Relaxed structures: Cmcm NiB(010) on Fm-3m TaN(100)

9 cells of NiB(010) on 8 of TaN(100), with [001] along [001]; the film is strained by +0.6% and −1.1% in the plane and +0.3% along its normal. The learned potential PET-MAD placed the film on the substrate, for up to three pairs of terminations. DFT then relaxed up to 6 Å on each side of the interface, with the rest of the substrate held and the rest of the film rigid, and the same atoms of each slab alone.

The interface (54 B, 48 N, 54 Ni and 48 Ta atoms), relaxed in r2SCAN+rVV10:
204
Lattice="6.2063 6.2063 0 -6.2063 6.2063 0 0 0 36" pbc="T T F"
N -0.277 3.003 6.526
N 2.826 3.003 6.526
N -3.381 6.106 6.526
N -0.277 6.106 6.526
N 2.826 6.106 6.526
N 5.929 6.106 6.526
N -0.277 9.209 6.526
N 2.826 9.209 6.526
Ta 1.272 1.448 6.888
Ta -1.831 4.551 6.888
Ta 1.272 4.551 6.888
Ta 4.376 4.551 6.888
Ta -1.831 7.654 6.888
Ta 1.272 7.654 6.888
Ta 4.376 7.654 6.888
Ta 1.272 10.757 6.888
Ta -0.238 3.025 8.813
Ta 2.865 3.025 8.813
Ta -3.341 6.128 8.813
Ta -0.238 6.128 8.813
Ta 2.865 6.128 8.813
Ta 5.969 6.128 8.813
Ta -0.238 9.231 8.813
Ta 2.865 9.231 8.813
N 1.314 1.476 9.064
N -1.789 4.58 9.064
N 1.314 4.58 9.064
N 4.418 4.579 9.064
N -1.789 7.683 9.064
N 1.314 7.683 9.064
N 4.418 7.683 9.064
N 1.314 10.786 9.064
N -0.301 3.011 11.068
N 2.802 3.011 11.068
N -3.404 6.114 11.068
N -0.301 6.114 11.068
N 2.802 6.114 11.068
N 5.905 6.114 11.068
N -0.301 9.217 11.068
N 2.802 9.217 11.068
Ta 1.259 1.462 11.279
Ta -1.844 4.565 11.279
Ta 1.259 4.565 11.279
Ta 4.362 4.565 11.279
Ta -1.844 7.668 11.279
Ta 1.259 7.668 11.279
Ta 4.362 7.668 11.279
Ta 1.259 10.771 11.279
Ta -0.077 6.107 13.282
Ta -3.374 6.314 13.308
N 1.272 7.89 13.34
Ta -3.359 9.032 13.27
Ta 3.024 9.198 13.326
Ta -0.252 12.124 13.263
Ta -0.429 2.994 13.393
N 1.295 4.341 13.368
N 4.174 4.567 13.396
N -1.831 4.771 13.35
Ta 2.654 6.113 13.4
N 4.406 7.429 13.379
N -1.604 7.655 13.409
N 1.499 10.755 13.38
N 1.082 1.439 13.45
Ta -0.289 9.395 13.468
Ta -1.785 4.453 15.447
N 2.804 3.158 15.464
Ta 1.233 4.617 15.499
N -0.375 6.175 15.472
N 5.93 6.151 15.505
Ta 1.33 7.609 15.452
Ta -1.98 7.721 15.535
Ta 4.353 7.704 15.516
Ta 1.141 10.764 15.502
Ta 4.472 4.513 15.576
N -3.388 6.049 15.563
N 2.875 6.066 15.647
N 2.773 9.251 15.582
Ta 1.387 1.496 15.654
N -0.231 2.958 15.668
N -0.267 9.114 15.721
N -1.799 4.581 17.543
N 1.246 4.553 17.64
Ta -0.24 6.096 17.645
N -1.824 7.603 17.645
N 1.261 7.6 17.564
N 4.398 7.629 17.641
N 1.254 10.773 17.642
N 1.219 1.343 17.721
Ta 2.771 2.92 17.68
N 4.42 4.577 17.654
Ta 2.828 9.191 17.814
Ta -0.345 3.059 18.203
Ta -3.295 6.031 18.221
Ta 2.749 6.139 18.183
Ta -0.205 9.127 18.153
Ta 5.929 6.073 18.367
Ni -2.427 3.931 20.127
Ni 1.842 8.208 20.125
Ni 1.895 3.871 20.173
Ni -0.309 6.061 20.166
Ni -2.483 8.258 20.169
Ni 3.937 6.03 20.342
Ni -0.337 10.297 20.335
Ni -0.263 1.83 20.354
Ni -4.539 6.096 20.362
B -0.278 3.943 20.522
B -2.426 6.087 20.523
B 1.819 6.054 20.506
B -0.305 8.183 20.511
B 3.852 8.125 20.684
B 1.764 10.213 20.68
B 1.77 1.922 20.823
B 3.847 4.003 20.821
B 5.907 6.064 20.805
B 0.761 5.011 21.588
B -1.352 7.124 21.59
B -1.333 2.994 21.698
B -3.369 5.028 21.698
B 2.772 7.103 21.691
B 0.741 9.136 21.689
B 2.81 2.961 21.796
B 0.735 0.893 21.871
B 4.877 5.03 21.866
Ni -1.327 5.034 22.23
Ni 0.736 7.096 22.223
Ni 0.718 3.01 22.337
Ni 2.76 5.054 22.333
Ni -3.353 7.08 22.339
Ni -1.306 9.121 22.333
Ni 2.809 9.17 22.305
Ni 4.841 7.13 22.389
Ni 0.767 11.201 22.391
Ni -1.348 3 23.812
Ni 2.808 2.964 23.824
Ni -3.36 5.013 23.812
Ni 0.711 5.061 23.788
Ni -1.3 7.072 23.789
Ni 2.768 7.119 23.81
Ni 0.759 9.129 23.811
Ni 0.741 0.896 23.855
Ni 4.872 5.027 23.853
B 0.73 2.981 24.393
B -1.325 5.037 24.37
B 2.789 5.041 24.392
B -3.382 7.093 24.394
B 0.733 7.096 24.37
B 4.86 7.115 24.408
B -1.322 9.152 24.392
B 2.807 9.169 24.392
B 0.752 11.223 24.408
B -0.295 1.928 25.408
B -2.364 3.997 25.408
B 1.774 3.997 25.408
B -4.433 6.065 25.408
B -0.295 6.065 25.408
B 3.842 6.065 25.408
B -2.364 8.134 25.408
B 1.774 8.134 25.408
B -0.295 10.203 25.408
Ni 1.769 1.929 25.969
Ni -0.3 3.997 25.969
Ni 3.837 3.998 25.969
Ni -2.369 6.066 25.969
Ni 1.769 6.066 25.969
Ni 5.906 6.066 25.969
Ni -0.3 8.135 25.969
Ni 3.837 8.135 25.969
Ni 1.769 10.204 25.969
Ni -0.3 1.928 27.458
Ni -2.369 3.997 27.458
Ni 1.768 3.997 27.458
Ni -4.438 6.066 27.458
Ni -0.3 6.066 27.458
Ni 3.837 6.065 27.458
Ni -2.369 8.134 27.458
Ni 1.768 8.134 27.458
Ni -0.3 10.203 27.458
B 1.772 1.928 28.064
B -0.296 3.997 28.064
B 3.841 3.997 28.064
B -2.365 6.066 28.064
B 1.773 6.066 28.064
B 5.91 6.066 28.064
B -0.296 8.135 28.064
B 3.841 8.135 28.064
B 1.772 10.204 28.064
B 0.738 0.894 29.1
B -1.331 2.962 29.1
B 2.807 2.962 29.1
B -3.4 5.031 29.1
B 0.738 5.031 29.1
B 4.875 5.031 29.1
B -1.331 7.1 29.1
B 2.807 7.1 29.1
B 0.738 9.169 29.1
Ni 0.738 2.962 29.508
Ni -1.33 5.031 29.508
Ni 2.807 5.031 29.508
Ni -3.399 7.1 29.508
Ni 0.738 7.1 29.508
Ni 4.876 7.1 29.508
Ni -1.33 9.168 29.508
Ni 2.807 9.168 29.508
Ni 0.738 11.237 29.508

The strained slab of Cmcm NiB(010) alone (54 B and 54 Ni atoms), relaxed in r2SCAN+rVV10:
108
Lattice="6.2063 6.2063 0 -6.2063 6.2063 0 0 0 22.4" pbc="T T F"
Ni -0.24 2.008 6.59
Ni -2.309 4.077 6.59
Ni 1.829 4.077 6.59
Ni -4.378 6.146 6.59
Ni -0.24 6.146 6.59
Ni 3.898 6.146 6.59
Ni -2.309 8.215 6.59
Ni 1.829 8.215 6.59
Ni -0.24 10.283 6.59
B 1.829 2.008 6.976
B -0.24 4.077 6.976
B 3.898 4.077 6.976
B -2.309 6.146 6.976
B 1.829 6.146 6.976
B 5.966 6.146 6.976
B -0.24 8.215 6.976
B 3.898 8.215 6.976
B 1.829 10.283 6.976
B 0.795 0.974 8.011
B -1.274 3.043 8.011
B 2.863 3.043 8.011
B -3.343 5.112 8.011
B 0.795 5.112 8.011
B 4.932 5.111 8.011
B -1.274 7.18 8.011
B 2.863 7.18 8.011
B 0.795 9.249 8.011
Ni 0.795 3.043 8.637
Ni -1.274 5.111 8.637
Ni 2.864 5.111 8.637
Ni -3.343 7.18 8.637
Ni 0.795 7.18 8.637
Ni 4.932 7.18 8.637
Ni -1.274 9.249 8.637
Ni 2.864 9.249 8.637
Ni 0.795 11.318 8.637
Ni 0.795 0.974 10.117
Ni -1.274 3.043 10.117
Ni 2.864 3.043 10.117
Ni -3.343 5.111 10.117
Ni 0.795 5.111 10.117
Ni 4.932 5.111 10.117
Ni -1.274 7.18 10.117
Ni 2.864 7.18 10.117
Ni 0.795 9.249 10.117
B 0.794 3.043 10.688
B -1.275 5.112 10.688
B 2.863 5.112 10.688
B -3.344 7.181 10.688
B 0.794 7.181 10.688
B 4.931 7.181 10.688
B -1.275 9.25 10.688
B 2.863 9.25 10.688
B 0.794 11.318 10.688
B -0.239 2.008 11.703
B -2.308 4.077 11.703
B 1.829 4.077 11.703
B -4.377 6.146 11.703
B -0.239 6.146 11.703
B 3.898 6.146 11.703
B -2.308 8.214 11.703
B 1.829 8.214 11.703
B -0.239 10.283 11.703
Ni 1.825 2.009 12.264
Ni -0.244 4.078 12.264
Ni 3.893 4.078 12.264
Ni -2.313 6.146 12.264
Ni 1.825 6.146 12.264
Ni 5.962 6.146 12.264
Ni -0.244 8.215 12.264
Ni 3.893 8.215 12.264
Ni 1.825 10.284 12.264
Ni -0.244 2.008 13.754
Ni -2.313 4.077 13.754
Ni 1.824 4.077 13.754
Ni -4.382 6.146 13.754
Ni -0.244 6.146 13.754
Ni 3.893 6.146 13.754
Ni -2.313 8.214 13.754
Ni 1.824 8.214 13.754
Ni -0.244 10.283 13.754
B 1.828 2.009 14.359
B -0.24 4.077 14.359
B 3.897 4.077 14.359
B -2.309 6.146 14.359
B 1.828 6.146 14.359
B 5.966 6.146 14.359
B -0.24 8.215 14.359
B 3.897 8.215 14.359
B 1.828 10.284 14.359
B 0.794 0.974 15.395
B -1.275 3.043 15.395
B 2.863 3.043 15.395
B -3.344 5.111 15.395
B 0.794 5.111 15.395
B 4.931 5.111 15.395
B -1.275 7.18 15.395
B 2.863 7.18 15.395
B 0.794 9.249 15.395
Ni 0.794 3.042 15.804
Ni -1.274 5.111 15.804
Ni 2.863 5.111 15.804
Ni -3.343 7.18 15.804
Ni 0.794 7.18 15.804
Ni 4.932 7.18 15.804
Ni -1.274 9.248 15.804
Ni 2.863 9.248 15.804
Ni 0.794 11.317 15.804
